Relaxed surfaces of Ta2TiO7 (P-1)

Miller indices refer to the conventional cell with roughly a = 10.4 Å, b = 7.6 Å, c = 12.4 Å, alpha = 72.2°, beta = 122.0°, gamma = 100.6°. A slab's termination, or an adsorbate's site, needn't be the most stable one. Unless it was free, the lattice is the bulk crystal's, which may come from another functional.

A (001) slab (42 O, 12 Ta and 6 Ti atoms), relaxed in r2SCAN:
60
Lattice="7.6271 0 0 -1.9071 10.2285 0 0 0 23.4992" pbc="T T F"
O 1.905 0.011 7.468
O 5.723 0.013 7.469
O -0.001 2.002 7.576
O 3.815 2.013 7.64
O 5.725 4.28 7.64
O -0.001 5.918 7.628
O 1.91 8.247 7.621
O 5.716 8.235 7.587
O 1.904 4.268 7.661
O 3.817 5.955 7.658
Ta 3.814 0.025 7.937
Ta 5.72 10.2 7.926
Ta 0.003 3.835 8.023
Ti 3.81 3.799 8.04
Ti 5.683 6.447 7.96
Ti 1.935 6.477 8.008
O 3.813 0.005 9.745
O 5.728 6.404 9.745
O -1.907 10.227 9.736
O -0.008 3.825 9.829
O 3.822 3.846 9.801
O 1.898 6.402 9.781
Ta 5.718 6.462 11.65
Ta 0 0 11.75
Ta 3.814 0 11.75
O 5.722 0.025 11.749
O 3.79 1.949 11.749
O -0.005 5.96 11.742
O 3.818 5.962 11.739
Ta 1.909 6.466 11.73
O 5.698 8.275 11.739
O 0.022 1.954 11.76
Ta 0.002 3.766 11.849
Ta 3.811 3.762 11.77
O 1.902 4.267 11.76
O 5.725 4.268 11.757
O 1.93 8.279 11.75
O -0.002 10.204 11.75
O 3.822 3.826 13.718
O 1.898 6.382 13.699
O 5.728 6.404 13.67
O -0.001 0.001 13.764
O -0.007 3.825 13.755
O 1.907 10.224 13.754
Ti 0.037 3.781 15.539
Ti 3.785 3.751 15.491
Ti 1.91 6.429 15.459
Ta 5.717 6.394 15.477
Ta 0 0.028 15.573
Ta 1.906 10.203 15.562
O 1.903 4.274 15.841
O 3.816 5.96 15.839
O 0.004 1.993 15.912
O 3.81 1.982 15.878
O 5.721 4.311 15.871
O -0.005 5.948 15.859
O 1.906 8.216 15.859
O 5.721 8.227 15.923
O -0.003 10.215 16.03
O 3.815 10.217 16.031

A (10-1) slab (84 O, 24 Ta and 12 Ti atoms), relaxed in r2SCAN:
120
Lattice="7.6271 0 0 -1.9072 11.075 0 0 0 35.1409" pbc="T T F"
O 1.972 5.022 7.442
O 5.657 5.021 7.442
Ta 3.814 5.25 8.043
Ti -0.001 5.252 8.027
O -0.001 6.957 8.443
O 3.814 7.006 8.521
O 1.909 8.874 8.928
O 5.717 8.872 8.944
Ta 0.001 8.739 9.382
Ta 3.809 8.808 9.418
O -0.001 4.281 9.486
O 3.813 4.255 9.556
O 0.002 10.676 9.696
O 3.809 10.73 9.658
O 0 1.545 10.664
O 3.811 1.542 10.685
Ti 5.72 1.001 10.85
Ti 1.906 0.967 10.854
O 0.012 8.144 11.078
O 3.799 8.216 11.116
O 1.907 3.086 11.197
O 5.718 3.087 11.193
Ta 0.003 3.537 11.371
Ta 3.808 3.513 11.461
O 0.003 5.325 11.975
O 3.809 5.328 11.992
O 1.903 0.282 12.485
O 5.723 0.282 12.466
O 5.719 7.2 12.738
Ta 0 7.091 12.79
Ta 3.814 7.105 12.798
O 1.906 7.196 12.768
O -0.003 2.816 13.191
O 3.811 2.796 13.229
O -0.006 8.887 13.823
O 3.819 8.896 13.834
Ta -0.003 10.627 14.292
Ta 3.815 10.648 14.273
O 0.001 0.061 14.408
O 3.812 0.053 14.408
O -0.015 6.291 14.571
O 3.826 6.288 14.574
Ti -0.019 2.262 14.911
Ti 3.836 2.228 14.969
O 1.904 1.686 15.208
O 5.722 1.699 15.183
O 0.002 3.827 15.733
O 3.813 3.814 15.746
Ta -0.002 5.704 16.298
Ta 3.814 5.683 16.292
O -0.002 10.331 16.343
O 3.814 10.336 16.309
O 1.907 5.501 16.769
O 5.719 5.501 16.774
O -0.008 1.31 16.901
O 3.817 1.308 16.889
O 0.003 7.521 17.036
O 3.809 7.51 17.022
Ta 1.897 1.219 17.321
Ti 5.727 1.286 17.34
Ti -0.008 9.123 17.801
Ta 3.821 9.191 17.819
O 1.91 2.9 18.119
O 5.715 2.889 18.105
O 5.727 9.1 18.24
O 1.901 9.102 18.252
O 0 4.908 18.366
O 3.812 4.909 18.371
O 1.905 0.074 18.832
O 5.721 0.079 18.798
Ta 1.905 4.727 18.849
Ta 5.721 4.706 18.843
O 1.906 6.595 19.395
O 5.717 6.583 19.408
O 3.814 8.724 19.933
O -0.003 8.71 19.958
Ti 5.738 8.148 20.23
Ti 1.883 8.181 20.172
O 1.893 4.121 20.567
O 5.733 4.119 20.57
O 5.717 10.349 20.733
O 1.907 10.357 20.733
Ta 3.814 10.858 20.849
Ta -0.004 10.836 20.868
O 1.9 1.513 21.307
O 5.725 1.523 21.318
O 1.907 7.614 21.912
O 5.722 7.594 21.95
Ta 1.904 3.305 22.343
O -0.001 3.21 22.403
O 3.812 3.214 22.373
Ta 5.719 3.319 22.351
O -0.004 10.127 22.675
O 3.815 10.127 22.656
O 1.91 5.082 23.149
O 5.716 5.085 23.166
Ta 1.91 6.896 23.68
Ta 5.716 6.872 23.77
O 0.001 7.323 23.947
O 3.812 7.324 23.944
O 1.92 2.194 24.025
O 5.706 2.266 24.063
Ti -0.002 9.408 24.291
Ti 3.813 9.443 24.287
O 1.908 8.868 24.455
O 5.719 8.865 24.477
O 3.809 10.809 25.445
O 0.002 10.754 25.483
O 1.906 6.155 25.585
Ta 1.909 1.601 25.722
O 5.72 6.129 25.655
Ta 5.718 1.671 25.759
O 0.002 1.537 26.197
O 3.81 1.536 26.213
O 1.904 3.404 26.62
O 5.72 3.452 26.698
Ta 1.905 5.16 27.098
Ti 5.72 5.158 27.114
O 0.062 5.389 27.699
O 3.746 5.388 27.699
